Relaxed structures from a DFT study of As on Ge's site at the coherent twin boundary on (111) in Ge (Fd-3m)

They can include metastable forms, forms that only their symmetry keeps from distorting, and reference structures, such as a clean host or a free molecule. Many lattices were held, and may come from another functional. Learned potentials proposed many of the starting structures, and made any amorphous part.

A periodic cell with the fault and a point defect at one site (1 As and 239 Ge atoms), relaxed in r2SCAN:
240
Lattice="12.0491 -6.9566 0 0 13.9131 0 0 0 32.8123" pbc="T T T"
Ge 6.019 -3.475 2.444
Ge 10.021 -3.479 2.436
Ge 4.026 0.017 2.436
Ge 8.033 0 2.446
Ge 2.028 3.478 2.436
Ge 6.031 3.482 2.444
Ge 10.051 3.462 2.435
Ge 0 6.95 2.444
Ge 4.017 6.956 2.446
Ge 8.023 6.974 2.435
Ge 1.998 10.418 2.436
As 0 -0.001 2.451
Ge 8.023 -4.632 3.277
Ge 2.048 -1.182 3.283
Ge 6.022 -1.16 3.273
Ge 10.044 -1.161 3.273
Ge 4.026 2.324 3.277
Ge 8.034 2.322 3.273
Ge 0 2.364 3.283
Ge 2.006 5.795 3.273
Ge 6.028 5.796 3.273
Ge 10.002 5.775 3.284
Ge 0 9.265 3.277
Ge 4.016 9.279 3.273
Ge 8.028 -4.635 5.732
Ge 1.999 -1.154 5.744
Ge 6.025 -1.157 5.728
Ge 10.039 -1.161 5.728
Ge 0.001 2.308 5.743
Ge 4.023 2.322 5.732
Ge 8.035 2.318 5.728
Ge 2.011 5.796 5.728
Ge 6.025 5.8 5.728
Ge 10.051 5.803 5.744
Ge 0 9.27 5.732
Ge 4.014 9.274 5.728
Ge 4.018 -2.32 6.544
Ge 0 4.64 6.543
Ge 8.032 4.637 6.544
Ge 10.033 -5.792 6.556
Ge 8.032 -2.317 6.551
Ge 2.017 1.164 6.556
Ge 6.027 1.16 6.551
Ge 10.041 1.157 6.551
Ge 4.018 4.639 6.551
Ge 2.009 8.114 6.551
Ge 6.023 8.116 6.551
Ge 0.001 11.585 6.557
Ge 10.041 -5.797 9.035
Ge 4.015 -2.317 9.027
Ge 8.033 -2.319 9.03
Ge 2.009 1.16 9.035
Ge 6.026 1.159 9.03
Ge 10.041 1.159 9.03
Ge 0.001 4.635 9.027
Ge 4.017 4.638 9.03
Ge 8.035 4.639 9.027
Ge 2.008 8.116 9.03
Ge 6.025 8.116 9.03
Ge 0.001 11.594 9.036
Ge 8.032 -4.637 9.848
Ge 6.025 -1.16 9.846
Ge 10.042 -1.16 9.846
Ge 4.019 2.32 9.848
Ge 8.033 2.32 9.846
Ge 2.008 5.797 9.846
Ge 6.025 5.797 9.846
Ge 0 9.274 9.848
Ge 4.017 9.276 9.846
Ge 2.009 -1.159 9.85
Ge 0.001 2.319 9.85
Ge 10.041 5.797 9.85
Ge 8.033 -4.638 12.305
Ge 2.009 -1.159 12.307
Ge 6.025 -1.16 12.303
Ge 10.042 -1.16 12.303
Ge 0.001 2.319 12.306
Ge 4.017 2.319 12.304
Ge 8.033 2.32 12.303
Ge 2.008 5.797 12.303
Ge 6.025 5.797 12.303
Ge 10.041 5.797 12.307
Ge 0 9.276 12.305
Ge 4.017 9.276 12.303
Ge 6.025 -3.478 13.12
Ge 10.041 -3.478 13.121
Ge 0.001 0 13.121
Ge 4.018 0 13.121
Ge 8.033 0 13.119
Ge 2.009 3.479 13.121
Ge 6.025 3.479 13.12
Ge 10.041 3.478 13.121
Ge 0 6.957 13.12
Ge 4.017 6.957 13.119
Ge 8.032 6.957 13.121
Ge 2.009 10.435 13.121
Ge 6.025 -3.478 15.579
Ge 10.041 -3.478 15.58
Ge 0.001 0 15.58
Ge 4.017 0 15.58
Ge 8.033 0 15.579
Ge 2.009 3.479 15.58
Ge 6.025 3.479 15.579
Ge 10.041 3.478 15.58
Ge 0.001 6.957 15.579
Ge 4.017 6.957 15.579
Ge 8.033 6.957 15.58
Ge 2.009 10.435 15.58
Ge 10.041 -5.797 16.398
Ge 4.017 -2.319 16.397
Ge 8.033 -2.319 16.398
Ge 2.009 1.16 16.398
Ge 6.025 1.16 16.398
Ge 10.041 1.16 16.398
Ge 0.001 4.638 16.397
Ge 4.017 4.638 16.398
Ge 8.033 4.638 16.398
Ge 2.009 8.116 16.398
Ge 6.025 8.116 16.398
Ge 0.001 11.594 16.398
Ge 10.041 -5.796 18.856
Ge 4.017 -2.318 18.856
Ge 8.033 -2.318 18.857
Ge 2.009 1.16 18.856
Ge 6.025 1.16 18.857
Ge 10.042 1.16 18.857
Ge 0.001 4.638 18.856
Ge 4.017 4.638 18.857
Ge 8.033 4.638 18.857
Ge 2.009 8.116 18.857
Ge 6.025 8.116 18.857
Ge 0.001 11.594 18.857
Ge 8.033 -4.637 19.674
Ge 2.009 -1.159 19.672
Ge 6.025 -1.159 19.673
Ge 10.042 -1.159 19.673
Ge 0.001 2.319 19.672
Ge 4.017 2.319 19.673
Ge 8.033 2.319 19.674
Ge 2.009 5.797 19.673
Ge 6.025 5.798 19.674
Ge 10.042 5.798 19.673
Ge 0.001 9.276 19.674
Ge 4.017 9.276 19.673
Ge 8.033 -4.637 22.13
Ge 2.009 -1.159 22.129
Ge 6.025 -1.159 22.13
Ge 10.042 -1.159 22.13
Ge 0 2.32 22.128
Ge 4.017 2.32 22.13
Ge 8.033 2.32 22.13
Ge 2.009 5.798 22.13
Ge 6.025 5.798 22.13
Ge 10.041 5.798 22.129
Ge 0 9.276 22.13
Ge 4.017 9.276 22.13
Ge 6.025 -3.478 22.949
Ge 10.042 -3.478 22.947
Ge 0 0.001 22.945
Ge 4.017 0 22.947
Ge 8.033 0.001 22.947
Ge 2.008 3.479 22.947
Ge 6.025 3.479 22.949
Ge 10.041 3.48 22.948
Ge 0 6.957 22.948
Ge 4.017 6.957 22.947
Ge 8.033 6.957 22.948
Ge 2.009 10.436 22.947
Ge 6.025 -3.478 25.428
Ge 10.041 -3.477 25.427
Ge 0 0.001 25.424
Ge 4.017 0 25.427
Ge 8.033 0.001 25.426
Ge 2.008 3.479 25.426
Ge 6.024 3.478 25.429
Ge 10.041 3.479 25.427
Ge 0 6.958 25.428
Ge 4.017 6.957 25.426
Ge 8.033 6.957 25.427
Ge 2.009 10.436 25.427
Ge 8.035 -4.638 26.247
Ge 2.008 -1.158 26.243
Ge 6.025 -1.159 26.244
Ge 10.041 -1.159 26.244
Ge 0 2.319 26.243
Ge 4.015 2.318 26.247
Ge 8.033 2.319 26.244
Ge 2.009 5.798 26.244
Ge 6.025 5.798 26.244
Ge 10.042 5.798 26.243
Ge 0 9.278 26.247
Ge 4.016 9.276 26.244
Ge 8.034 -4.639 28.706
Ge 2.01 -1.16 28.7
Ge 6.026 -1.16 28.7
Ge 10.04 -1.159 28.7
Ge 0 2.321 28.701
Ge 4.016 2.318 28.706
Ge 8.032 2.318 28.7
Ge 2.009 5.798 28.7
Ge 6.023 5.797 28.7
Ge 10.039 5.796 28.701
Ge 0 9.277 28.706
Ge 4.017 9.274 28.7
Ge 10.047 -5.8 29.52
Ge 4.018 -2.32 29.515
Ge 8.034 -2.318 29.518
Ge 2.003 1.156 29.52
Ge 6.025 1.158 29.518
Ge 10.04 1.16 29.518
Ge 0 4.64 29.515
Ge 4.016 4.638 29.518
Ge 8.031 4.637 29.515
Ge 2.009 8.116 29.518
Ge 6.024 8.115 29.518
Ge 0 11.601 29.519
Ge 10.022 -5.786 31.985
Ge 4.021 -2.322 31.973
Ge 8.028 -2.316 31.976
Ge 2.027 1.17 31.985
Ge 6.03 1.161 31.976
Ge 10.04 1.154 31.976
Ge 0 4.642 31.973
Ge 4.021 4.641 31.977
Ge 8.029 4.635 31.974
Ge 2.009 8.11 31.976
Ge 6.019 8.118 31.976
Ge 0 11.573 31.985
Ge 6.026 -3.479 32.798
Ge 10.04 -3.468 32.793
Ge 0.001 0 32.756
Ge 4.026 -0.005 32.793
Ge 8.033 0 32.8
Ge 2.009 3.489 32.793
Ge 6.024 3.477 32.798
Ge 10.032 3.472 32.792
Ge 0 6.958 32.798
Ge 4.016 6.957 32.8
Ge 8.023 6.952 32.792
Ge 2.017 10.429 32.792

A periodic cell with the fault and a point defect at one site (1 As and 239 Ge atoms), relaxed in r2SCAN:
240
Lattice="12.0491 -6.9566 0 0 13.9131 0 0 0 32.8123" pbc="T T T"
Ge 10.051 -3.461 0.003
Ge 4.026 -0.017 0.003
Ge 1.998 3.495 0.003
Ge 10.021 3.479 0.003
Ge 8.023 6.94 0.003
Ge 2.028 10.435 0.003
Ge 6.023 -3.478 2.453
Ge 10.032 -3.472 2.459
Ge 0 0 2.495
Ge 4.026 0.004 2.459
Ge 8.033 0 2.451
Ge 2.017 3.484 2.459
Ge 6.026 3.479 2.453
Ge 10.04 3.468 2.459
Ge 0 6.955 2.453
Ge 4.016 6.956 2.451
Ge 8.023 6.961 2.458
Ge 2.009 10.424 2.459
Ge 8.029 -4.635 3.277
Ge 2.027 -1.17 3.266
Ge 6.03 -1.162 3.275
Ge 10.04 -1.154 3.275
Ge 0 2.34 3.266
Ge 4.021 2.321 3.277
Ge 8.029 2.316 3.275
Ge 2.009 5.803 3.275
Ge 6.019 5.795 3.275
Ge 10.022 5.787 3.267
Ge 0 9.271 3.277
Ge 4.021 9.272 3.275
Ge 8.031 -4.637 5.733
Ge 2.004 -1.157 5.729
Ge 6.026 -1.159 5.731
Ge 10.04 -1.159 5.731
Ge 0 2.313 5.729
Ge 4.019 2.319 5.733
Ge 8.033 2.318 5.731
Ge 2.01 5.797 5.731
Ge 6.024 5.798 5.731
Ge 10.046 5.8 5.729
Ge 0 9.273 5.733
Ge 4.016 9.274 5.731
Ge 10.039 -5.796 6.549
Ge 4.016 -2.319 6.544
Ge 2.01 1.16 6.549
Ge 0 4.636 6.544
Ge 8.034 4.638 6.544
Ge 6.024 8.115 6.55
Ge 0 11.592 6.549
Ge 8.033 -2.319 6.55
Ge 6.026 1.159 6.55
Ge 10.041 1.159 6.55
Ge 4.017 4.638 6.55
Ge 2.009 8.115 6.55
Ge 10.042 -5.798 9.029
Ge 4.015 -2.318 9.026
Ge 8.033 -2.319 9.029
Ge 2.008 1.159 9.029
Ge 6.025 1.159 9.029
Ge 10.041 1.159 9.029
Ge 0 4.635 9.025
Ge 4.016 4.637 9.029
Ge 8.035 4.638 9.025
Ge 2.008 8.116 9.029
Ge 6.025 8.115 9.029
Ge 0 11.595 9.029
Ge 8.033 -4.638 9.846
Ge 2.009 -1.16 9.846
Ge 6.024 -1.16 9.845
Ge 10.042 -1.16 9.845
Ge 0 2.318 9.846
Ge 4.017 2.318 9.846
Ge 8.033 2.319 9.845
Ge 2.008 5.797 9.845
Ge 6.025 5.796 9.845
Ge 10.041 5.797 9.846
Ge 0 9.275 9.846
Ge 4.017 9.276 9.845
Ge 8.034 -4.638 12.302
Ge 2.008 -1.16 12.303
Ge 6.024 -1.16 12.302
Ge 10.042 -1.16 12.302
Ge 0 2.319 12.303
Ge 4.016 2.318 12.302
Ge 8.033 2.319 12.302
Ge 2.008 5.797 12.302
Ge 6.025 5.797 12.302
Ge 10.041 5.797 12.303
Ge 0 9.276 12.303
Ge 4.017 9.276 12.302
Ge 6.025 -3.479 13.118
Ge 10.041 -3.478 13.119
Ge 0 0 13.119
Ge 4.017 0 13.119
Ge 8.033 0 13.118
Ge 2.008 3.478 13.119
Ge 6.024 3.478 13.118
Ge 10.041 3.478 13.119
Ge 0 6.957 13.118
Ge 4.017 6.956 13.118
Ge 8.033 6.956 13.119
Ge 2.009 10.435 13.119
Ge 6.025 -3.478 15.578
Ge 10.041 -3.478 15.578
Ge 0 0 15.578
Ge 4.016 0 15.578
Ge 8.033 0 15.577
Ge 2.008 3.478 15.578
Ge 6.025 3.478 15.578
Ge 10.041 3.478 15.578
Ge 0 6.957 15.578
Ge 4.016 6.956 15.577
Ge 8.033 6.956 15.578
Ge 2.008 10.435 15.578
Ge 10.041 -5.797 16.396
Ge 4.017 -2.319 16.396
Ge 8.033 -2.319 16.396
Ge 2.008 1.159 16.396
Ge 6.025 1.159 16.396
Ge 10.041 1.159 16.396
Ge 0 4.638 16.396
Ge 4.016 4.638 16.396
Ge 8.033 4.637 16.396
Ge 2.008 8.116 16.396
Ge 6.025 8.116 16.396
Ge 0 11.594 16.396
Ge 10.041 -5.797 18.855
Ge 4.017 -2.319 18.855
Ge 8.033 -2.319 18.855
Ge 2.009 1.16 18.855
Ge 6.025 1.159 18.855
Ge 10.041 1.16 18.855
Ge 0 4.638 18.855
Ge 4.017 4.638 18.855
Ge 8.033 4.638 18.855
Ge 2.009 8.116 18.855
Ge 6.025 8.116 18.855
Ge 0 11.594 18.855
Ge 8.033 -4.638 19.672
Ge 2.008 -1.159 19.671
Ge 6.025 -1.16 19.672
Ge 10.041 -1.159 19.672
Ge 0 2.319 19.671
Ge 4.017 2.319 19.672
Ge 8.033 2.319 19.671
Ge 2.008 5.797 19.672
Ge 6.025 5.797 19.672
Ge 10.041 5.797 19.671
Ge 0 9.275 19.671
Ge 4.017 9.276 19.672
Ge 8.033 -4.637 22.128
Ge 2.009 -1.159 22.128
Ge 6.025 -1.159 22.128
Ge 10.041 -1.158 22.128
Ge 0 2.32 22.128
Ge 4.017 2.319 22.128
Ge 8.033 2.319 22.128
Ge 2.008 5.798 22.128
Ge 6.024 5.797 22.128
Ge 10.041 5.797 22.127
Ge 0 9.276 22.128
Ge 4.017 9.276 22.128
Ge 6.025 -3.478 22.947
Ge 10.041 -3.478 22.945
Ge 0 0.001 22.943
Ge 4.017 0 22.945
Ge 8.033 0.001 22.945
Ge 2.009 3.479 22.945
Ge 6.024 3.478 22.947
Ge 10.041 3.479 22.945
Ge 0 6.958 22.947
Ge 4.017 6.957 22.945
Ge 8.033 6.957 22.945
Ge 2.009 10.435 22.945
Ge 6.026 -3.479 25.427
Ge 10.041 -3.476 25.424
Ge 0 0.001 25.423
Ge 4.018 0 25.424
Ge 8.033 0 25.424
Ge 2.009 3.48 25.424
Ge 6.024 3.478 25.427
Ge 10.04 3.478 25.424
Ge 0 6.958 25.427
Ge 4.017 6.957 25.424
Ge 8.031 6.956 25.424
Ge 2.01 10.434 25.424
Ge 8.036 -4.639 26.246
Ge 2.009 -1.159 26.237
Ge 6.026 -1.159 26.243
Ge 10.041 -1.158 26.243
Ge 0 2.32 26.238
Ge 4.014 2.317 26.246
Ge 8.032 2.318 26.243
Ge 2.009 5.799 26.243
Ge 6.024 5.797 26.243
Ge 10.04 5.797 26.238
Ge 0 9.279 26.246
Ge 4.017 9.275 26.243
Ge 8.031 -4.637 28.706
Ge 2.016 -1.164 28.694
Ge 6.027 -1.16 28.7
Ge 10.04 -1.157 28.7
Ge 0 2.328 28.694
Ge 4.018 2.32 28.706
Ge 8.031 2.317 28.7
Ge 2.009 5.799 28.7
Ge 6.022 5.797 28.7
Ge 10.033 5.793 28.694
Ge 0 9.274 28.706
Ge 4.018 9.274 28.7
Ge 10.05 -5.802 29.505
Ge 4.022 -2.322 29.517
Ge 8.035 -2.318 29.521
Ge 1.999 1.154 29.504
Ge 6.025 1.157 29.521
Ge 10.039 1.161 29.521
Ge 0 4.644 29.517
Ge 4.014 4.639 29.521
Ge 8.028 4.635 29.517
Ge 2.01 8.118 29.521
Ge 6.025 8.114 29.521
Ge 0 11.605 29.505
Ge 10.001 -5.774 31.968
Ge 4.026 -2.324 31.974
Ge 8.033 -2.322 31.979
Ge 2.048 1.182 31.969
Ge 6.022 1.16 31.979
Ge 10.043 1.161 31.978
Ge 0 4.649 31.974
Ge 4.016 4.635 31.979
Ge 8.024 4.632 31.974
Ge 2.006 8.118 31.979
Ge 6.027 8.117 31.979
Ge 0 11.549 31.969
Ge 6.03 -3.481 32.807
As 0 0 32.801
Ge 8.033 0 32.804
Ge 6.019 3.475 32.807
Ge 0 6.963 32.807
Ge 4.016 6.956 32.804
